Relaxed structures from a DFT study of gaseous FeH(CO)3; name: tricarbonylhydridoiron

They can include metastable forms and fragments. An ion may have rearranged or come apart. Learned potentials proposed many of the starting structures.

The neutral form of FeH(CO)3 (3 C, 1 Fe, 1 H and 3 O atoms, doublet), relaxed in ωB97X-D3(BJ):
8
pbc="F F F"
Fe -0.165 0.025 -0.042
H -1.654 0.245 -0.424
C -0.676 1.158 1.291
O -1.068 1.863 2.089
C 1.581 -0.23 0.403
O 2.674 -0.389 0.68
C -0.274 -1.02 -1.532
O -0.418 -1.651 -2.465

The cation of FeH(CO)3 (3 C, 1 Fe, 1 H and 3 O atoms, charge +1, triplet), relaxed in ωB97X-D3(BJ):
8
pbc="F F F"
Fe -0.207 0.113 -0.074
H -1.48 0.781 -0.572
C -0.611 1.261 1.377
O -0.914 1.964 2.195
C 1.513 -0.784 0.609
O 2.446 -1.272 0.977
C -0.313 -0.787 -1.757
O -0.434 -1.276 -2.756

The anion of FeH(CO)3 (3 C, 1 Fe, 1 H and 3 O atoms, charge -1, triplet), relaxed in ωB97X-D3(BJ):
8
pbc="F F F"
Fe -0.34 -0.405 0.404
H -1.187 -1.412 1.404
C -0.712 1.373 0.428
O -0.939 2.507 0.431
C 1.466 -0.31 0.58
O 2.616 -0.235 0.676
C -0.428 -0.68 -1.389
O -0.476 -0.84 -2.534
